Relaxed structures: Pnma MoO3(100) on Fm-3m RbBr(100)

8 cells of MoO3(100) on 5 of RbBr(100), with [01-1] along [01-3]; the film is strained by +4.0% and −1.8% in the plane and −1.5% along its normal. The learned potential PET-MAD placed the film on the substrate, for up to three pairs of terminations. DFT then relaxed up to 6 Å on each side of the interface, with the rest of the substrate held and the rest of the film rigid, and the same atoms of each slab alone.

The interface (30 Br, 48 Mo, 144 O and 30 Rb atoms), relaxed in r2SCAN+rVV10:
252
Lattice="4.8483 9.6966 0 -9.6966 4.8483 0 0 0 53.76" pbc="T T F"
Rb -2.424 2.425 7.114
Br -4.849 4.847 7.114
Br -0.001 4.847 7.114
Rb -7.272 7.273 7.114
Rb -2.424 7.273 7.114
Rb 2.424 7.273 7.114
Br -4.85 9.696 7.114
Br -0.001 9.696 7.114
Br 4.847 9.696 7.114
Rb -2.424 12.121 7.114
Br -2.429 2.424 10.536
Rb -9.685 4.857 10.528
Rb -4.837 4.857 10.528
Rb 0.011 4.857 10.528
Br -7.277 7.273 10.536
Br -2.429 7.273 10.536
Br 2.419 7.273 10.536
Rb -4.837 9.705 10.528
Rb 0.011 9.705 10.528
Br -2.429 12.121 10.536
Br 0 0 13.968
Rb -2.424 2.424 13.968
Br -4.848 4.848 13.968
Br 0 4.848 13.968
Rb -7.272 7.272 13.968
Rb -2.424 7.272 13.968
Rb 2.424 7.272 13.968
Br -4.848 9.697 13.968
Br 0 9.697 13.968
Rb -2.424 12.121 13.968
Rb 0 0 17.396
Br -2.424 2.424 17.396
Rb -4.848 4.848 17.396
Rb 0 4.848 17.396
Br -7.272 7.272 17.396
Br -2.424 7.272 17.396
Br 2.424 7.272 17.396
Rb -4.848 9.697 17.396
Rb 0 9.697 17.396
Br -2.424 12.121 17.396
Br -0.007 4.832 20.82
Rb -2.434 7.271 20.799
Rb 2.417 7.266 20.833
Rb -2.418 12.106 20.808
Br -4.847 14.543 20.806
Rb -2.441 2.414 20.858
Br -4.853 4.841 20.861
Rb -7.263 7.268 20.871
Br -4.857 9.699 20.865
Br -0.001 9.68 20.876
Br -2.497 7.245 24.119
Br -2.372 12.143 24.139
Br 2.419 7.26 24.202
Rb -4.847 14.532 24.237
Br -2.408 2.389 24.251
Rb -0.017 4.849 24.272
Br -7.294 7.288 24.283
Rb -4.85 4.828 24.423
Rb -4.854 9.725 24.424
Rb -0.002 9.657 24.483
O -4.356 2.844 27.092
O -0.616 4.046 27.088
O -9.051 5.278 27.091
O -5.311 6.474 27.077
O -1.617 7.827 27.13
O 1.802 8.971 27.117
O -6.633 10.056 27.091
O -3.189 11.185 27.11
Mo -5.299 6.384 28.748
Mo -4.284 2.693 28.758
Mo -0.634 3.889 28.756
Mo -8.944 5.159 28.758
Mo -1.659 7.598 28.784
Mo 1.958 8.797 28.774
Mo -6.684 9.941 28.758
Mo -3.066 11.153 28.775
O 2.444 7.107 28.946
O 0 2.26 28.988
O -4.84 4.7 29.015
O -1.192 5.906 28.967
O -6.055 8.302 29.007
O 1.203 10.768 28.991
O -3.631 13.165 28.973
O -2.415 9.538 29.052
O -2.451 3.515 29.195
O 1.197 4.718 29.205
O -7.258 5.937 29.193
O -3.61 7.161 29.208
O 3.646 9.581 29.214
O -1.258 11.995 29.214
O 0.03 8.372 29.275
O -4.884 10.767 29.259
O -4.272 2.943 31.081
O -0.635 4.153 31.068
O -9.094 5.364 31.072
O -5.457 6.58 31.089
O -1.818 7.793 31.093
O 1.818 9.014 31.078
O -6.701 10.206 31.087
O -3.067 11.431 31.102
O -1.841 1.775 31.309
O -6.701 4.195 31.308
O -3.06 5.405 31.307
O 0.578 6.616 31.316
O -7.907 7.824 31.306
O -4.268 9.04 31.316
O -0.632 10.263 31.317
O -5.497 12.678 31.313
Mo -2.549 3.735 31.558
Mo 1.089 4.949 31.558
Mo -7.314 6.184 31.558
Mo -3.686 7.396 31.56
Mo -0.049 8.617 31.559
Mo 3.592 9.826 31.558
Mo -4.979 11.012 31.559
Mo -1.341 12.222 31.56
O -2.467 3.624 33.221
O 1.169 4.837 33.221
O -7.316 6.049 33.221
O -3.68 7.261 33.221
O -0.043 8.473 33.221
O 3.593 9.685 33.221
O -4.891 10.897 33.221
O -1.255 12.109 33.221
O -0.036 2.411 33.792
O -4.884 4.835 33.792
O -1.248 6.047 33.792
O 2.388 7.259 33.792
O -6.096 8.471 33.792
O -2.46 9.684 33.792
O 1.176 10.896 33.792
O -3.672 13.32 33.792
Mo -0.09 2.531 35.46
Mo -4.938 4.955 35.46
Mo -1.302 6.167 35.46
Mo 2.334 7.38 35.46
Mo -6.15 8.592 35.46
Mo -2.514 9.804 35.46
Mo 1.122 11.016 35.46
Mo -3.726 13.44 35.46
O -4.181 3.002 35.7
O -0.545 4.214 35.7
O -9.03 5.426 35.7
O -5.393 6.638 35.7
O -1.757 7.85 35.7
O 1.879 9.062 35.7
O -6.606 10.274 35.7
O -2.969 11.486 35.7
O -1.776 1.736 35.928
O -6.625 4.16 35.928
O -2.989 5.372 35.928
O 0.648 6.584 35.928
O -7.837 7.796 35.928
O -4.201 9.008 35.928
O -0.564 10.22 35.928
O -5.413 12.644 35.928
O 0.034 2.31 37.786
O -4.814 4.734 37.786
O -1.178 5.946 37.786
O 2.458 7.158 37.786
O -6.026 8.37 37.786
O -2.39 9.582 37.786
O 1.246 10.795 37.786
O -3.602 13.219 37.786
O -2.403 3.466 38.014
O 1.233 4.678 38.014
O -7.251 5.89 38.014
O -3.615 7.102 38.014
O 0.021 8.314 38.014
O 3.657 9.526 38.014
O -4.827 10.738 38.014
O -1.191 11.95 38.014
Mo -1.67 1.504 38.254
Mo -6.519 3.928 38.254
Mo -2.882 5.14 38.254
Mo 0.754 6.352 38.254
Mo -7.731 7.564 38.254
Mo -4.095 8.777 38.254
Mo -0.458 9.989 38.254
Mo -5.307 12.413 38.254
O -1.726 1.627 39.922
O -6.574 4.051 39.922
O -2.938 5.263 39.922
O 0.698 6.475 39.922
O -7.786 7.688 39.922
O -4.15 8.9 39.922
O -0.514 10.112 39.922
O -5.362 12.536 39.922
O -4.139 2.836 40.497
O -0.503 4.048 40.497
O -8.988 5.26 40.497
O -5.352 6.473 40.497
O -1.715 7.685 40.497
O 1.921 8.897 40.497
O -6.564 10.109 40.497
O -2.928 11.321 40.497
Mo -4.091 2.711 42.162
Mo -0.455 3.923 42.162
Mo -8.94 5.135 42.162
Mo -5.304 6.347 42.162
Mo -1.667 7.559 42.162
Mo 1.969 8.771 42.162
Mo -6.516 9.983 42.162
Mo -2.88 11.195 42.162
O 0.074 2.265 42.409
O -4.774 4.689 42.409
O -1.138 5.901 42.409
O 2.498 7.113 42.409
O -5.986 8.325 42.409
O -2.35 9.537 42.409
O 1.286 10.749 42.409
O -3.562 13.173 42.409
O -2.359 3.512 42.623
O 1.277 4.724 42.623
O -7.208 5.936 42.623
O -3.571 7.148 42.623
O 0.065 8.36 42.623
O 3.701 9.572 42.623
O -4.784 10.784 42.623
O -1.147 11.996 42.623
O -4.18 2.925 44.497
O -0.544 4.137 44.497
O -9.028 5.349 44.497
O -5.392 6.562 44.497
O -1.756 7.774 44.497
O 1.881 8.986 44.497
O -6.604 10.198 44.497
O -2.968 11.41 44.497
O -1.764 1.759 44.726
O -6.612 4.184 44.726
O -2.976 5.396 44.726
O 0.66 6.608 44.726
O -7.824 7.82 44.726
O -4.188 9.032 44.726
O -0.552 10.244 44.726
O -5.4 12.668 44.726
Mo -2.456 3.729 44.969
Mo 1.18 4.941 44.969
Mo -7.305 6.153 44.969
Mo -3.668 7.365 44.969
Mo -0.032 8.577 44.969
Mo 3.604 9.789 44.969
Mo -4.88 11.001 44.969
Mo -1.244 12.213 44.969
O -2.405 3.599 46.627
O 1.231 4.811 46.627
O -7.253 6.023 46.627
O -3.617 7.235 46.627
O 0.019 8.447 46.627
O 3.655 9.659 46.627
O -4.829 10.871 46.627
O -1.193 12.083 46.627

The strained slab of Pnma MoO3(100) alone (48 Mo and 144 O atoms), relaxed in r2SCAN+rVV10:
192
Lattice="4.8483 9.6966 0 -9.6966 4.8483 0 0 0 33.6" pbc="T T F"
O -4.145 2.848 7.112
O -0.509 4.059 7.112
O -9.11 5.23 7.11
O -5.475 6.442 7.11
O -1.839 7.654 7.109
O 1.798 8.865 7.109
O -6.568 10.119 7.112
O -2.933 11.332 7.112
Mo -4.075 2.727 8.771
Mo -0.439 3.939 8.771
Mo -9.094 5.093 8.769
Mo -5.458 6.306 8.769
Mo -1.822 7.518 8.769
Mo 1.814 8.73 8.768
Mo -6.499 9.999 8.77
Mo -2.862 11.211 8.771
O 0.036 2.258 9.012
O -4.824 4.679 9.015
O -1.189 5.891 9.015
O 2.448 7.103 9.013
O -6.025 8.318 9.013
O -2.389 9.53 9.012
O 1.247 10.742 9.013
O -3.612 13.163 9.015
O -2.392 3.522 9.237
O 1.245 4.733 9.237
O -7.28 5.932 9.236
O -3.643 7.144 9.236
O -0.007 8.357 9.235
O 3.629 9.568 9.235
O -4.816 10.794 9.237
O -1.18 12.005 9.237
O -4.227 2.94 11.107
O -0.591 4.152 11.107
O -9.099 5.356 11.108
O -5.463 6.568 11.108
O -1.826 7.78 11.108
O 1.81 8.991 11.108
O -6.651 10.213 11.107
O -3.015 11.424 11.107
O -1.83 1.768 11.322
O -6.671 4.195 11.323
O -3.035 5.408 11.322
O 0.602 6.62 11.322
O -7.89 7.829 11.322
O -4.254 9.041 11.322
O -0.618 10.253 11.322
O -5.459 12.68 11.322
Mo -2.451 3.769 11.569
Mo 1.185 4.981 11.569
Mo -7.401 6.16 11.569
Mo -3.765 7.371 11.569
Mo -0.129 8.584 11.569
Mo 3.508 9.796 11.569
Mo -4.875 11.042 11.569
Mo -1.239 12.254 11.569
O -2.459 3.621 13.232
O 1.177 4.833 13.232
O -7.307 6.045 13.232
O -3.671 7.257 13.232
O -0.035 8.469 13.232
O 3.601 9.681 13.232
O -4.883 10.893 13.232
O -1.247 12.105 13.232
O -0.028 2.407 13.802
O -4.876 4.832 13.802
O -1.24 6.044 13.802
O 2.397 7.256 13.802
O -6.088 8.468 13.802
O -2.452 9.68 13.802
O 1.184 10.892 13.802
O -3.664 13.316 13.802
Mo -0.082 2.528 15.471
Mo -4.93 4.952 15.471
Mo -1.294 6.164 15.471
Mo 2.342 7.376 15.471
Mo -6.142 8.588 15.471
Mo -2.506 9.8 15.471
Mo 1.13 11.012 15.471
Mo -3.718 13.436 15.471
O -4.173 2.998 15.711
O -0.537 4.21 15.711
O -9.021 5.423 15.711
O -5.385 6.635 15.711
O -1.749 7.847 15.711
O 1.887 9.059 15.711
O -6.597 10.271 15.711
O -2.961 11.483 15.711
O -1.768 1.732 15.939
O -6.616 4.156 15.939
O -2.98 5.368 15.939
O 0.656 6.58 15.939
O -7.829 7.793 15.939
O -4.192 9.005 15.939
O -0.556 10.217 15.939
O -5.404 12.641 15.939
O 0.042 2.307 17.797
O -4.806 4.731 17.797
O -1.17 5.943 17.797
O 2.466 7.155 17.797
O -6.018 8.367 17.797
O -2.382 9.579 17.797
O 1.254 10.791 17.797
O -3.594 13.215 17.797
O -2.395 3.462 18.025
O 1.242 4.674 18.025
O -7.243 5.886 18.025
O -3.607 7.099 18.025
O 0.03 8.311 18.025
O 3.666 9.523 18.025
O -4.819 10.735 18.025
O -1.183 11.947 18.025
Mo -1.662 1.5 18.265
Mo -6.51 3.925 18.265
Mo -2.874 5.137 18.265
Mo 0.762 6.349 18.265
Mo -7.723 7.561 18.265
Mo -4.086 8.773 18.265
Mo -0.45 9.985 18.265
Mo -5.298 12.409 18.265
O -1.718 1.623 19.933
O -6.566 4.048 19.933
O -2.93 5.26 19.933
O 0.707 6.472 19.933
O -7.778 7.684 19.933
O -4.142 8.896 19.933
O -0.505 10.108 19.933
O -5.354 12.532 19.933
O -4.131 2.833 20.508
O -0.495 4.045 20.508
O -8.98 5.257 20.508
O -5.343 6.469 20.508
O -1.707 7.681 20.508
O 1.929 8.893 20.508
O -6.555 10.105 20.508
O -2.919 11.317 20.508
Mo -4.083 2.707 22.173
Mo -0.447 3.919 22.173
Mo -8.932 5.132 22.173
Mo -5.295 6.343 22.173
Mo -1.659 7.556 22.173
Mo 1.977 8.768 22.173
Mo -6.507 9.98 22.173
Mo -2.871 11.192 22.173
O 0.082 2.261 22.42
O -4.766 4.685 22.42
O -1.13 5.897 22.42
O 2.507 7.109 22.42
O -5.978 8.321 22.42
O -2.342 9.534 22.42
O 1.295 10.746 22.42
O -3.554 13.17 22.42
O -2.351 3.508 22.633
O 1.285 4.72 22.633
O -7.199 5.932 22.633
O -3.563 7.144 22.633
O 0.073 8.357 22.633
O 3.709 9.569 22.633
O -4.775 10.781 22.633
O -1.139 11.993 22.633
O -4.172 2.922 24.507
O -0.535 4.134 24.507
O -9.02 5.346 24.507
O -5.384 6.558 24.507
O -1.747 7.77 24.507
O 1.889 8.982 24.507
O -6.596 10.194 24.507
O -2.96 11.406 24.507
O -1.756 1.756 24.737
O -6.604 4.18 24.737
O -2.968 5.392 24.737
O 0.668 6.604 24.737
O -7.816 7.816 24.737
O -4.18 9.028 24.737
O -0.544 10.24 24.737
O -5.392 12.664 24.737
Mo -2.448 3.725 24.98
Mo 1.188 4.937 24.98
Mo -7.296 6.149 24.98
Mo -3.66 7.361 24.98
Mo -0.024 8.573 24.98
Mo 3.612 9.785 24.98
Mo -4.872 10.997 24.98
Mo -1.236 12.209 24.98
O -2.397 3.595 26.638
O 1.24 4.807 26.638
O -7.245 6.019 26.638
O -3.609 7.231 26.638
O 0.027 8.443 26.638
O 3.664 9.655 26.638
O -4.821 10.868 26.638
O -1.185 12.08 26.638
